Relaxed point defects in CdGa4P4S (R3m)

Each is one defect in a periodic cell, named by the atoms that it adds and removes. Nearby atoms may have rearranged, and its site needn't be the most stable one. Unless it was free, the lattice is the bulk crystal's, which may come from another functional.

Cd in place of one P atom (Cd8Ga28P27S7, charge -1), loosely relaxed in r2SCAN:
70
Lattice="-7.77 -6.729 0 1.9425 -10.0935 0 0 -2.243 16.1515" pbc="T T T"
Cd -3.834 -13.485 0.046
Cd -1.928 -10.103 0.017
Cd 0.012 -6.774 0.028
Cd -3.797 -6.725 0.047
Cd -1.923 -3.357 0.003
Cd -5.818 -9.879 0.102
P -5.837 -16.818 2.505
P -3.879 -13.465 2.547
P -1.955 -10.098 2.519
P -0.015 -6.76 2.522
P -3.882 -6.73 2.538
P -1.942 -3.369 2.507
P -5.836 -10.075 2.572
Ga -5.823 -14.588 3.296
Ga -3.882 -11.225 3.295
Ga -0.002 -11.223 3.278
Ga -1.948 -7.864 3.302
Ga -5.829 -7.838 3.3
Ga -3.868 -4.49 3.301
Ga -0.002 -4.52 3.257
P -0.005 -4.533 5.616
P -5.839 -14.597 5.666
P -3.898 -11.229 5.664
P -0.023 -11.231 5.651
P -5.85 -7.853 5.655
P -1.966 -7.865 5.661
P -3.882 -4.503 5.669
Ga -0.012 -2.302 6.35
Ga -3.881 -15.715 6.443
Ga -5.828 -12.36 6.433
Ga -1.953 -12.361 6.444
Ga -3.906 -8.987 6.417
Ga -0.018 -8.988 6.428
Ga -1.931 -5.63 6.44
P -0.027 -2.365 8.678
P -3.916 -15.756 8.797
P -5.834 -12.363 8.805
P -1.982 -12.378 8.816
P -3.917 -8.986 8.776
P -0.022 -9.012 8.781
P -1.931 -5.654 8.809
Ga -5.869 -17.006 9.455
Ga -1.975 -10.113 9.543
Ga -3.922 -13.528 9.601
Ga -5.842 -10.115 9.566
Ga -3.883 -6.752 9.561
Ga 0.031 -6.782 9.607
Ga -1.956 -3.403 9.552
Cd -5.781 -16.794 11.941
P -0.031 -13.372 11.922
P -5.851 -10.03 11.941
P -2.119 -10.038 11.902
P -3.721 -6.69 11.921
P -3.934 -13.499 11.985
P 0.084 -6.663 11.993
Ga -0.208 -11.09 12.597
Ga -1.933 -14.551 12.659
Ga -3.985 -11.241 12.663
Ga -5.614 -7.753 12.698
Ga -1.841 -7.809 12.664
Ga -0.03 -4.39 12.667
Ga -5.846 -14.541 13.016
S -0.023 -11.206 14.938
S -1.93 -14.577 14.971
S -3.857 -11.193 14.971
S -5.729 -7.864 15.032
S -1.887 -7.837 14.972
S -0.012 -4.426 14.979
S -5.8 -14.427 15.274
Cd -5.819 -18.991 16.141

Cd in place of one P atom (Cd8Ga28P27S7, charge -3), loosely relaxed in r2SCAN:
70
Lattice="-7.77 -6.729 0 1.9425 -10.0935 0 0 -2.243 16.1515" pbc="T T T"
Cd 1.929 -10.041 -0.001
Cd -3.751 -6.767 0.046
Cd -2.032 -10.182 0.066
Cd -5.847 -9.964 0.058
P -5.835 -16.816 2.523
P -3.889 -13.451 2.52
P -3.878 -6.723 2.539
P -0.009 -6.744 2.496
P -1.934 -3.355 2.478
P -5.841 -10.066 2.556
P -1.974 -10.106 2.562
Ga -5.824 -14.578 3.295
Ga -3.903 -11.224 3.316
Ga 0.003 -11.22 3.289
Ga -1.943 -7.851 3.293
Ga -5.826 -7.834 3.315
Ga -3.864 -4.47 3.268
Ga -0.003 -4.509 3.268
P -1.969 -7.846 5.645
P -3.869 -4.467 5.628
P -0.004 -4.506 5.63
P -5.831 -14.582 5.659
P -3.902 -11.218 5.674
P -0.009 -11.209 5.655
P -5.843 -7.841 5.671
Ga -3.85 -15.681 6.434
Ga -5.83 -12.352 6.447
Ga -1.938 -12.334 6.443
Ga -3.897 -8.973 6.444
Ga -0.023 -8.956 6.432
Ga -1.94 -5.608 6.437
Ga -0.007 -2.277 6.43
P -3.87 -15.694 8.756
P -5.83 -12.334 8.801
P -1.951 -12.329 8.796
P -3.896 -8.98 8.797
P -0.017 -8.956 8.754
P -1.95 -5.608 8.798
P -0.019 -2.261 8.753
Ga -5.826 -16.827 9.562
Ga -3.879 -13.476 9.593
Ga -5.848 -10.086 9.591
Ga -1.926 -10.084 9.587
Ga -3.892 -6.74 9.589
Ga 0.011 -6.733 9.592
Ga -1.946 -3.362 9.588
P -0.118 -13.479 11.947
P -5.821 -10.144 11.948
P -1.983 -10.07 11.945
P -3.832 -6.832 11.95
Cd -5.827 -16.813 12.014
P -3.839 -13.421 11.951
P 0.042 -6.625 11.952
Ga -1.975 -14.696 12.617
Ga -3.872 -11.216 12.626
Ga -1.834 -7.833 12.617
Ga -0.064 -4.409 12.607
Ga -5.792 -14.51 12.729
Ga -0.057 -11.251 12.718
Ga -5.785 -7.911 12.747
S -1.971 -14.624 14.958
S -3.877 -11.213 14.966
S -1.882 -7.837 14.959
S -0.014 -4.427 14.953
S -5.811 -14.436 15.119
S -0.124 -11.284 15.112
S -5.715 -7.923 15.126
Cd -3.919 -15.728 16.147
Cd 0.055 -8.998 16.121
Cd -1.93 -5.59 16.111

Cd in place of one P atom (Cd8Ga28P27S7, charge +2, atomic moments summing to 0.5 μB), relaxed in r2SCAN:
70
Lattice="-7.77 -6.729 0 1.9425 -10.0935 0 0 -2.243 16.1515" pbc="T T T"
Cd -1.993 -3.391 0.004
Cd -5.808 -16.837 2.519
P -3.879 -13.517 2.478
P -5.852 -10.155 2.477
P -2.056 -10.092 2.493
P -3.764 -6.693 2.474
P -0.036 -6.676 2.489
P -1.959 -3.329 2.501
Ga -3.95 -11.269 3.306
Ga -5.525 -7.979 3.272
Ga -1.909 -7.862 3.322
Ga -3.876 -4.491 3.316
Ga -0.041 -4.426 3.321
Ga -5.875 -14.208 3.416
Ga -0.301 -11.274 3.383
P -5.836 -7.846 5.612
P -5.845 -14.577 5.695
P -3.908 -11.226 5.657
P -0.026 -11.203 5.687
P -1.954 -7.844 5.668
P -3.889 -4.48 5.661
P -0.014 -4.479 5.663
Ga -3.87 -15.707 6.415
Ga -1.968 -12.346 6.45
Ga -3.88 -8.986 6.423
Ga -1.944 -5.604 6.434
Ga 0.001 -2.245 6.41
Ga -5.839 -12.31 6.461
Ga -0.028 -8.967 6.457
P -3.89 -15.703 8.776
P -5.836 -12.338 8.808
P -1.947 -12.336 8.8
P -3.892 -8.97 8.786
P -0.006 -8.973 8.806
P -1.946 -5.603 8.787
P -0.003 -2.239 8.774
Ga -5.821 -16.831 9.544
Ga -3.881 -13.467 9.548
Ga -5.827 -10.093 9.547
Ga -3.88 -6.727 9.537
Ga -0.004 -6.733 9.549
Ga -1.934 -3.365 9.548
Ga -1.942 -10.097 9.552
P -5.821 -16.83 11.918
P -3.88 -13.462 11.914
P -5.823 -10.094 11.917
P -1.946 -10.089 11.923
P -3.866 -6.721 11.902
P 0.01 -6.744 11.91
P -1.931 -3.364 11.925
Ga -5.808 -14.592 12.64
Ga -1.93 -14.581 12.644
Ga -3.875 -11.225 12.647
Ga 0.005 -11.216 12.643
Ga -5.794 -7.847 12.615
Ga 0.016 -4.512 12.624
Ga -1.927 -7.851 12.65
S -5.813 -14.597 14.942
S -1.936 -14.584 14.95
S -5.69 -7.804 14.936
S 0.001 -4.611 14.949
S -3.875 -11.23 14.953
S -0.04 -11.188 14.981
S -1.913 -7.846 14.951
Cd -7.694 -9.003 15.64
Cd -3.889 -15.67 16.13
Cd -5.775 -12.375 16.133
Cd -1.957 -12.377 16.146
Cd -3.8 -9.018 16.133
Cd 0.028 -8.933 16.14

Cd in place of one P atom (Cd8Ga28P27S7, charge -2, atomic moments summing to 0.6 μB), loosely relaxed in r2SCAN:
70
Lattice="-7.77 -6.729 0 1.9425 -10.0935 0 0 -2.243 16.1515" pbc="T T T"
Cd -5.827 -16.771 0.001
Cd -3.879 -13.497 0.023
Cd -3.769 -6.764 0.047
Cd 0.026 -6.762 0.007
Cd -2.006 -10.162 0.054
Cd -5.838 -9.941 0.076
P -5.836 -16.817 2.519
P -3.885 -13.455 2.535
P -1.968 -10.101 2.548
P -3.879 -6.723 2.537
P -0.012 -6.749 2.513
P -1.937 -3.361 2.489
P -5.837 -10.073 2.562
Ga -5.823 -14.581 3.296
Ga -3.893 -11.224 3.314
Ga -0.001 -11.221 3.285
Ga -1.948 -7.853 3.299
Ga -5.825 -7.836 3.304
Ga -3.864 -4.477 3.282
Ga -0.002 -4.512 3.266
P -3.868 -4.477 5.643
P -0.003 -4.513 5.625
P -5.832 -14.585 5.661
P -3.901 -11.219 5.677
P -0.014 -11.215 5.653
P -5.841 -7.842 5.658
P -1.97 -7.847 5.652
Ga -3.856 -15.69 6.427
Ga -5.83 -12.353 6.445
Ga -1.943 -12.342 6.443
Ga -3.899 -8.974 6.436
Ga -0.024 -8.963 6.419
Ga -1.933 -5.612 6.442
Ga -0.004 -2.281 6.388
P -0.02 -8.979 8.748
P -0.017 -2.292 8.71
P -3.887 -15.72 8.756
P -1.963 -12.35 8.806
P -5.828 -12.342 8.807
P -3.9 -8.979 8.793
P -1.936 -5.62 8.809
Ga -5.844 -16.891 9.496
Ga -3.896 -13.506 9.587
Ga -5.846 -10.089 9.577
Ga -1.94 -10.097 9.564
Ga 0.025 -6.76 9.588
Ga -3.888 -6.738 9.571
Ga -1.94 -3.367 9.57
P -0.058 -13.41 11.94
P -5.834 -10.08 11.946
P -2.051 -10.069 11.927
P -3.778 -6.758 11.935
Cd -5.81 -16.826 11.953
P -3.887 -13.484 11.96
P 0.056 -6.649 11.961
Ga -1.936 -14.62 12.636
Ga -3.94 -11.247 12.636
Ga -1.846 -7.83 12.635
Ga -0.039 -4.404 12.639
Ga -0.139 -11.154 12.714
Ga -5.707 -7.818 12.739
Ga -5.836 -14.532 12.866
S -1.955 -14.61 14.962
S -3.875 -11.217 14.963
S -1.887 -7.845 14.96
S -0.014 -4.436 14.967
S -0.09 -11.259 15.065
S -5.718 -7.907 15.095
S -5.809 -14.453 15.177
Cd -1.931 -5.602 16.13

Cd in place of one Ga atom (Cd8Ga27P28S7, charge -1), loosely relaxed in r2SCAN:
70
Lattice="-7.77 -6.729 0 1.9425 -10.0935 0 0 -2.243 16.1515" pbc="T T T"
Cd -3.864 -13.474 0.035
Cd -5.827 -10.059 0.035
Cd -0.035 -6.75 0.036
P -5.832 -16.815 2.492
P -3.884 -13.462 2.53
P -5.833 -10.074 2.532
P -1.952 -10.092 2.497
P -3.892 -6.724 2.503
P -0.023 -6.738 2.53
P -1.945 -3.362 2.495
Ga -5.829 -14.582 3.275
Ga -3.884 -11.217 3.275
Ga 0.005 -11.214 3.255
Ga -1.951 -7.859 3.283
Ga -5.826 -7.841 3.281
Ga -3.878 -4.487 3.275
Ga 0.003 -4.49 3.267
P -5.833 -14.577 5.646
P -3.892 -11.211 5.645
P 0 -11.207 5.627
P -5.834 -7.841 5.649
P -3.892 -4.482 5.64
P -0.007 -4.487 5.636
P -1.955 -7.853 5.65
Ga -3.884 -15.698 6.423
Ga -5.827 -12.339 6.415
Ga -1.931 -12.331 6.395
Ga -3.887 -8.975 6.416
Ga 0.004 -8.972 6.415
Ga -1.948 -5.606 6.401
Ga 0.002 -2.252 6.398
P -3.893 -15.693 8.785
P -5.829 -12.343 8.781
P -1.928 -12.319 8.752
P -3.888 -8.969 8.78
P 0.003 -8.965 8.78
P -1.963 -5.604 8.756
P 0 -2.26 8.756
Ga -5.824 -16.853 9.545
Ga -3.85 -13.443 9.549
Ga -5.819 -10.107 9.546
Ga -1.93 -10.087 9.546
Ga -3.89 -6.729 9.55
Ga -0.02 -6.715 9.549
Ga -1.939 -3.368 9.538
P -5.84 -16.954 11.879
P -3.768 -13.389 11.881
P -5.802 -10.13 11.914
P -1.922 -10.051 11.913
P -3.936 -6.735 11.917
P -0.112 -6.653 11.883
P -1.943 -3.365 11.907
Ga -1.92 -14.582 12.639
Ga -3.823 -11.21 12.644
Ga -0.006 -11.237 12.641
Ga -5.849 -7.902 12.641
Ga -1.97 -7.811 12.642
Ga -0.002 -4.469 12.641
Cd -5.823 -14.582 12.693
S -1.94 -14.593 14.951
S -3.882 -11.209 14.956
S -0.019 -11.217 14.954
S -5.827 -7.851 14.953
S -1.951 -7.849 14.953
S 0.003 -4.472 14.954
S -5.836 -14.577 15.204
Cd -1.953 -12.353 16.14
Cd 1.936 -12.322 16.136
Cd -3.888 -8.972 16.145
Cd -1.931 -5.61 16.138

Ga in place of one S atom (Cd7Ga29P28S6, charge +1), relaxed in r2SCAN:
70
Lattice="-7.77 -6.729 0 1.9425 -10.0935 0 0 -2.243 16.1515" pbc="T T T"
Cd -5.83 -10.677 0.005
Cd -3.59 -13.126 0.286
Cd -0.147 -6.381 0.272
P -5.846 -16.833 2.473
P -5.843 -10.137 2.502
P -1.952 -10.082 2.482
P -3.933 -6.729 2.474
P -1.94 -3.382 2.495
P -3.873 -13.46 2.67
P -0.046 -6.746 2.667
Ga -0.009 -11.229 3.249
Ga -5.847 -7.881 3.239
Ga -5.838 -14.621 3.293
Ga -3.888 -11.189 3.33
Ga -2.009 -7.873 3.303
Ga -3.844 -4.517 3.304
Ga 0.002 -4.488 3.334
P -0.01 -11.231 5.616
P -5.841 -7.88 5.615
P -5.836 -14.608 5.657
P -3.881 -11.213 5.684
P -1.985 -7.87 5.663
P -3.868 -4.511 5.659
P -0.008 -4.506 5.671
Ga -3.869 -15.733 6.379
Ga -5.82 -12.362 6.406
Ga -1.927 -12.36 6.405
Ga -3.906 -8.987 6.445
Ga -0.023 -8.997 6.387
Ga -1.933 -5.638 6.429
Ga -0.005 -2.275 6.374
P -3.871 -15.738 8.74
P -0.002 -2.313 8.721
P -5.827 -12.372 8.782
P -1.927 -12.376 8.778
P -3.898 -8.998 8.809
P -0.026 -9.012 8.751
P -1.94 -5.65 8.798
Ga -5.823 -16.898 9.359
Ga -3.871 -13.499 9.504
Ga -5.828 -10.132 9.542
Ga -1.95 -10.141 9.542
Ga -3.879 -6.759 9.548
Ga 0.013 -6.781 9.538
Ga -1.922 -3.408 9.542
P -5.827 -16.925 11.668
P -3.891 -13.51 11.88
P -5.829 -10.13 11.932
P -1.965 -10.143 11.93
P 0.021 -6.797 11.923
P -3.874 -6.742 11.931
P -1.911 -3.405 11.941
Ga -5.791 -14.753 12.5
Ga -1.934 -14.587 12.641
Ga 0.039 -11.225 12.566
Ga -5.845 -7.856 12.565
Ga -3.901 -11.283 12.681
Ga -1.929 -7.898 12.653
Ga 0.032 -4.559 12.692
Ga -5.79 -15.587 14.748
S 0.224 -10.855 14.898
S -6.021 -7.462 14.899
S -1.874 -14.327 14.963
S -4.042 -11.286 15.004
S -2.054 -7.844 14.979
S 0.146 -4.598 15.006
Cd -1.862 -11.999 16.131
Cd -7.736 -9.029 16.123
Cd -4.078 -8.962 16.114
Cd -1.939 -5.54 16.137

Ga in place of one S atom (Cd7Ga29P28S6, charge +3), relaxed in r2SCAN:
70
Lattice="-7.77 -6.729 0 1.9425 -10.0935 0 0 -2.243 16.1515" pbc="T T T"
Cd -3.943 -6.733 0.041
Cd -1.965 -3.321 0.038
Cd -5.789 -9.965 0.138
Cd -1.936 -9.971 0.06
Cd -0.001 -0.169 0.065
Cd -3.569 -13.356 0.193
Cd -0.357 -6.654 0.218
P -5.838 -16.847 2.529
P -1.935 -10.083 2.531
P -3.912 -6.732 2.522
P -1.951 -3.373 2.517
P -3.893 -13.456 2.599
P -5.832 -10.122 2.576
P -0.01 -6.738 2.61
Ga -5.825 -14.623 3.291
Ga -3.863 -11.206 3.321
Ga -0.001 -11.236 3.296
Ga -5.832 -7.861 3.306
Ga -1.976 -7.861 3.322
Ga -3.862 -4.505 3.307
Ga -0.019 -4.485 3.321
P -5.835 -14.588 5.647
P -3.882 -11.214 5.669
P -0.007 -11.217 5.651
P -5.835 -7.857 5.658
P -1.96 -7.845 5.67
P -3.888 -4.489 5.658
P -0.007 -4.485 5.668
Ga -3.882 -15.708 6.394
Ga -5.822 -12.348 6.393
Ga -1.933 -12.345 6.406
Ga -3.888 -8.978 6.411
Ga -0.004 -8.979 6.393
Ga -1.94 -5.609 6.412
Ga -0.002 -2.247 6.401
P -3.872 -15.7 8.767
P -5.828 -12.344 8.77
P -1.929 -12.346 8.776
P -3.883 -8.975 8.779
P -0.015 -8.979 8.769
P -1.947 -5.613 8.782
P 0 -2.264 8.776
Ga -5.818 -16.832 9.407
Ga -3.873 -13.461 9.491
Ga -5.812 -10.107 9.505
Ga -1.943 -10.112 9.508
Ga -3.875 -6.742 9.514
Ga 0.007 -6.742 9.492
Ga -1.933 -3.381 9.525
P -5.824 -16.88 11.851
P -3.856 -13.464 11.9
P -5.825 -10.13 11.894
P -1.957 -10.112 11.896
P -3.868 -6.738 11.901
P -0.025 -6.746 11.907
P -1.928 -3.402 11.914
Ga -5.815 -14.582 12.371
Ga -1.921 -14.607 12.633
Ga -0.028 -11.258 12.572
Ga -3.884 -11.23 12.639
Ga -5.774 -7.899 12.57
Ga -1.945 -7.894 12.634
Ga 0.026 -4.51 12.649
Ga -5.803 -16.116 14.555
S -1.912 -14.427 14.944
S 0.162 -11.059 14.922
S -2.039 -7.807 14.944
S -5.964 -7.72 14.914
S -3.908 -11.214 14.957
S 0.047 -4.604 14.956

Ga in place of one S atom (Cd7Ga29P28S6, charge -1), relaxed in r2SCAN:
70
Lattice="-7.77 -6.729 0 1.9425 -10.0935 0 0 -2.243 16.1515" pbc="T T T"
Cd -3.703 -13.447 0.077
Cd -6.268 -10.38 0.145
Cd 0.073 -6.193 0.099
P -5.807 -16.821 2.484
P -1.922 -10.094 2.473
P -3.874 -6.766 2.491
P -1.904 -3.393 2.501
P -3.819 -13.488 2.569
P -5.825 -10.092 2.586
P -0.004 -6.744 2.562
Ga 0.029 -11.226 3.23
Ga -5.797 -14.587 3.269
Ga -3.852 -11.232 3.26
Ga -5.81 -7.855 3.29
Ga -1.931 -7.877 3.291
Ga -3.832 -4.523 3.281
Ga 0.029 -4.518 3.341
P -5.824 -14.583 5.648
P -3.867 -11.21 5.642
P 0.013 -11.216 5.611
P -3.865 -4.502 5.648
P -1.953 -7.853 5.666
P -5.826 -7.844 5.657
P -0.007 -4.491 5.689
Ga -3.871 -15.703 6.408
Ga -5.809 -12.34 6.404
Ga -1.913 -12.342 6.381
Ga -3.881 -8.98 6.429
Ga 0.003 -8.982 6.404
Ga -1.94 -5.614 6.439
Ga 0.009 -2.249 6.406
P -1.933 -12.324 8.742
P -3.895 -15.701 8.765
P -5.834 -12.341 8.773
P -3.896 -8.969 8.8
P -0.018 -8.974 8.778
P -1.966 -5.593 8.792
P -0.004 -2.249 8.765
Ga -5.83 -16.841 9.519
Ga -3.858 -13.454 9.495
Ga -0.024 -6.724 9.534
Ga -5.829 -10.105 9.551
Ga -1.951 -10.105 9.561
Ga -3.897 -6.722 9.557
Ga -1.943 -3.343 9.552
P -3.891 -13.465 11.825
P -5.835 -16.816 11.857
P -0.014 -13.405 11.925
P -5.852 -10.093 11.922
P -1.988 -10.108 11.943
P -3.91 -6.713 11.923
P -0.058 -6.715 11.88
Ga -5.859 -14.557 12.573
Ga -1.946 -14.556 12.658
Ga -3.928 -11.277 12.678
Ga 0.013 -11.153 12.692
Ga -1.973 -7.86 12.672
Ga -5.844 -7.845 12.675
Ga -0.029 -4.483 12.665
Ga -5.498 -14.687 14.871
S -1.778 -14.462 14.946
S -4.105 -11.59 14.978
S 0.065 -10.853 14.997
S -2.115 -7.973 14.964
S -5.749 -7.891 14.97
S -0.07 -4.376 14.957
Cd -1.852 -12.185 16.095
Cd 1.91 -12.207 16.119
Cd -3.994 -9.306 16.129
Cd -1.942 -5.713 16.126

Ga in place of one S atom (Cd7Ga29P28S6, charge -3), loosely relaxed in r2SCAN:
70
Lattice="-7.77 -6.729 0 1.9425 -10.0935 0 0 -2.243 16.1515" pbc="T T T"
Cd -5.919 -10.722 0.009
Cd -3.75 -12.926 0.189
Cd -0.068 -6.33 0.158
P -5.84 -16.809 2.422
P -5.837 -10.094 2.536
P -1.974 -10.117 2.468
P -3.907 -6.751 2.464
P -1.911 -3.389 2.488
P -3.837 -13.472 2.629
P -0.059 -6.751 2.62
Ga -5.827 -14.592 3.243
Ga 0.005 -11.222 3.2
Ga -5.845 -7.862 3.241
Ga -3.9 -11.22 3.315
Ga -1.98 -7.893 3.279
Ga -3.841 -4.522 3.27
Ga 0.026 -4.503 3.319
P -5.83 -14.604 5.637
P 0.003 -11.226 5.596
P -5.842 -7.857 5.633
P -3.858 -4.522 5.649
P -3.88 -11.226 5.679
P -1.977 -7.89 5.657
P 0.003 -4.513 5.676
Ga -3.873 -15.718 6.405
Ga -5.812 -12.372 6.426
Ga -1.914 -12.361 6.391
Ga -3.906 -8.994 6.435
Ga -0.004 -8.995 6.401
Ga -1.928 -5.649 6.426
Ga 0 -2.271 6.388
P -0.002 -2.275 8.736
P -3.893 -15.716 8.763
P -5.824 -12.37 8.792
P -1.915 -12.356 8.754
P -3.904 -8.983 8.787
P -0.013 -8.991 8.77
P -1.946 -5.636 8.777
Ga -5.828 -16.872 9.514
Ga -3.85 -13.477 9.55
Ga -5.831 -10.121 9.542
Ga -1.945 -10.116 9.54
Ga -3.888 -6.737 9.546
Ga -1.922 -3.391 9.544
Ga -0.002 -6.75 9.587
P -5.838 -16.856 11.828
P -3.879 -13.492 11.887
P -5.828 -10.122 11.888
P -1.951 -10.122 11.891
P 0.013 -6.754 11.933
P -3.885 -6.75 11.887
P -1.929 -3.392 11.895
Ga 0.003 -11.243 12.646
Ga -5.832 -7.877 12.643
Ga -5.804 -14.635 12.736
Ga -1.922 -14.606 12.661
Ga -3.886 -11.259 12.663
Ga -1.936 -7.884 12.663
Ga 0.018 -4.509 12.712
S -1.662 -14.637 14.93
S -4.056 -11.358 14.934
S -0.188 -11.105 14.916
S -2.147 -7.916 14.931
S -5.791 -7.68 14.908
Ga -5.785 -15.322 14.978
S 0.171 -4.325 14.973
Cd 1.874 -12.047 16.019
Cd -2.029 -12.393 16.061
Cd -4.082 -9.122 16.076
Cd -1.62 -5.702 16.113

Ga in place of one S atom (Cd7Ga29P28S6, charge +2, atomic moments summing to 0.5 μB), relaxed in r2SCAN:
70
Lattice="-7.77 -6.729 0 1.9425 -10.0935 0 0 -2.243 16.1515" pbc="T T T"
Cd -1.873 -9.853 0.006
Cd -7.748 -6.815 0.009
Cd -1.972 -3.306 0.011
Cd -5.794 -10.143 0.083
Cd -3.609 -13.204 0.261
Cd -0.267 -6.53 0.259
P -5.841 -16.847 2.497
P -1.941 -10.087 2.497
P -3.916 -6.731 2.491
P -1.944 -3.381 2.507
P -5.832 -10.137 2.555
P -3.878 -13.46 2.656
P -0.023 -6.748 2.654
Ga -5.824 -14.632 3.301
Ga -3.863 -11.201 3.335
Ga -0.006 -11.235 3.276
Ga -5.833 -7.866 3.275
Ga -1.993 -7.876 3.31
Ga -3.848 -4.516 3.313
Ga -0.012 -4.492 3.33
P -0.007 -11.23 5.636
P -5.837 -7.872 5.637
P -5.833 -14.606 5.655
P -3.879 -11.216 5.682
P -1.973 -7.861 5.663
P -3.872 -4.506 5.663
P -0.006 -4.499 5.668
Ga -3.87 -15.725 6.388
Ga -5.82 -12.361 6.398
Ga -1.929 -12.358 6.407
Ga -3.896 -8.984 6.429
Ga -0.015 -8.993 6.386
Ga -1.932 -5.63 6.426
Ga -0.002 -2.266 6.39
P -3.871 -15.726 8.748
P -0.019 -9.005 8.749
P -0.007 -2.295 8.746
P -5.825 -12.364 8.772
P -1.932 -12.369 8.777
P -3.89 -8.991 8.79
P -1.938 -5.646 8.793
Ga -5.82 -16.869 9.383
Ga -3.877 -13.493 9.504
Ga -5.823 -10.124 9.513
Ga -1.946 -10.132 9.516
Ga -3.877 -6.755 9.531
Ga 0.019 -6.777 9.516
Ga -1.933 -3.407 9.53
P -5.829 -16.918 11.733
P -3.892 -13.509 11.898
P -5.83 -10.137 11.899
P -1.962 -10.138 11.9
P -3.873 -6.755 11.914
P 0.009 -6.789 11.913
P -1.926 -3.416 11.921
Ga -5.813 -14.703 12.505
Ga 0.012 -11.252 12.548
Ga -1.936 -14.609 12.63
Ga -3.895 -11.269 12.634
Ga -5.824 -7.885 12.553
Ga -1.932 -7.904 12.63
Ga 0.027 -4.547 12.644
Ga -5.805 -15.81 14.779
S 0.2 -10.951 14.886
S -5.997 -7.577 14.887
S -1.912 -14.374 14.953
S -3.945 -11.203 14.961
S -2.029 -7.815 14.955
S 0.067 -4.578 14.964
Cd -4.018 -8.918 16.143

Ga in place of one S atom (Cd7Ga29P28S6, charge -2, atomic moments summing to 0.5 μB), loosely relaxed in r2SCAN:
70
Lattice="-7.77 -6.729 0 1.9425 -10.0935 0 0 -2.243 16.1515" pbc="T T T"
Cd -3.735 -13.376 0.074
Cd -6.092 -10.443 0.09
Cd 0.073 -6.336 0.097
P -5.819 -16.829 2.457
P -1.94 -10.117 2.467
P -3.882 -6.767 2.49
P -1.908 -3.405 2.494
P -3.828 -13.492 2.573
P -5.828 -10.1 2.571
P -0.028 -6.763 2.575
Ga 0.021 -11.239 3.215
Ga -5.808 -14.599 3.252
Ga -3.867 -11.24 3.27
Ga -5.822 -7.866 3.271
Ga -1.947 -7.899 3.288
Ga -3.842 -4.528 3.276
Ga 0.029 -4.528 3.32
P -5.826 -14.602 5.637
P -3.874 -11.233 5.648
P 0.008 -11.23 5.601
P -5.835 -7.862 5.647
P -3.866 -4.518 5.647
P -1.961 -7.884 5.662
P -0.008 -4.514 5.673
Ga -3.874 -15.721 6.406
Ga -5.814 -12.364 6.407
Ga -1.914 -12.358 6.384
Ga -3.892 -9.001 6.425
Ga 0.004 -9.001 6.401
Ga -1.939 -5.643 6.428
Ga 0.001 -2.272 6.395
P -1.928 -12.351 8.744
P -0.008 -2.276 8.748
P -3.897 -15.719 8.761
P -5.835 -12.368 8.773
P -3.905 -8.991 8.789
P -0.016 -9 8.771
P -1.967 -5.63 8.778
Ga -5.829 -16.871 9.523
Ga -3.857 -13.475 9.523
Ga -5.835 -10.129 9.55
Ga -0.024 -6.752 9.547
Ga -1.939 -3.383 9.547
Ga -1.952 -10.124 9.552
Ga -3.902 -6.746 9.556
P -5.846 -16.843 11.849
P -3.903 -13.487 11.852
P -5.848 -10.118 11.908
P -1.976 -10.121 11.917
P -3.913 -6.742 11.912
P -0.041 -6.745 11.886
P -1.958 -3.368 11.909
Ga -5.859 -14.601 12.651
Ga -1.957 -14.588 12.66
Ga -3.911 -11.276 12.674
Ga 0.001 -11.214 12.671
Ga -5.852 -7.87 12.664
Ga -1.964 -7.876 12.665
Ga -0.017 -4.512 12.676
Ga -5.63 -14.799 14.936
S -1.743 -14.566 14.939
S -5.751 -7.867 14.946
S -2.084 -7.938 14.947
S -4.034 -11.423 14.961
S -0.053 -11.027 14.958
S 0.028 -4.366 14.953
Cd -1.931 -12.309 16.079
Cd 1.901 -12.167 16.075
Cd -3.961 -9.199 16.12
Cd -1.804 -5.704 16.114

Ga in place of one P atom (Cd7Ga29P27S7, charge -2), relaxed in r2SCAN:
70
Lattice="-7.77 -6.729 0 1.9425 -10.0935 0 0 -2.243 16.1515" pbc="T T T"
Cd -1.988 -10.144 0.021
Cd -5.841 -10.036 0.016
Cd -3.825 -6.747 0.009
P -5.835 -16.819 2.5
P -3.891 -13.454 2.499
P -5.838 -10.081 2.519
P -1.961 -10.097 2.522
P -3.884 -6.727 2.509
P -0.008 -6.738 2.483
P -1.941 -3.358 2.477
Ga -5.826 -14.58 3.272
Ga -3.892 -11.221 3.284
Ga 0.002 -11.218 3.27
Ga -1.941 -7.851 3.275
Ga -5.825 -7.846 3.282
Ga -3.873 -4.48 3.255
Ga -0.001 -4.502 3.256
P -5.832 -14.577 5.639
P -3.898 -11.216 5.649
P -0.008 -11.211 5.638
P -5.836 -7.844 5.645
P -1.957 -7.845 5.636
P -3.881 -4.476 5.621
P -0.006 -4.494 5.623
Ga -3.866 -15.69 6.412
Ga -5.83 -12.344 6.425
Ga -1.939 -12.337 6.416
Ga -3.888 -8.974 6.419
Ga -0.009 -8.964 6.412
Ga -1.941 -5.606 6.418
Ga -0.001 -2.261 6.409
P -0.003 -8.97 8.749
P -0.01 -2.243 8.747
P -3.883 -15.697 8.75
P -5.831 -12.337 8.785
P -1.942 -12.331 8.776
P -3.893 -8.972 8.779
P -1.948 -5.608 8.78
Ga -5.821 -16.826 9.591
Ga -3.873 -13.472 9.559
Ga -5.841 -10.089 9.558
Ga -1.928 -10.085 9.557
Ga -3.892 -6.729 9.56
Ga 0.004 -6.743 9.559
Ga -1.932 -3.362 9.559
Ga -5.828 -16.821 11.948
P -0.057 -13.464 11.926
P -3.866 -13.436 11.926
P -5.82 -10.114 11.924
P -1.963 -10.086 11.923
P -3.857 -6.779 11.928
P 0.025 -6.677 11.926
Ga -1.952 -14.635 12.621
Ga -3.874 -11.216 12.629
Ga -1.884 -7.845 12.62
Ga -0.026 -4.451 12.618
Ga -5.803 -14.597 12.658
Ga 0.016 -11.21 12.658
Ga -5.841 -7.856 12.663
S -1.962 -14.609 14.947
S -1.911 -7.847 14.947
S -0.011 -4.453 14.948
S -5.821 -14.501 15.022
S -0.074 -11.258 15.022
S -3.883 -11.215 14.955
S -5.767 -7.891 15.022
Cd -3.914 -15.723 16.132
Cd 1.935 -12.3 16.134
Cd 0.034 -8.994 16.117
Cd -1.938 -5.603 16.116
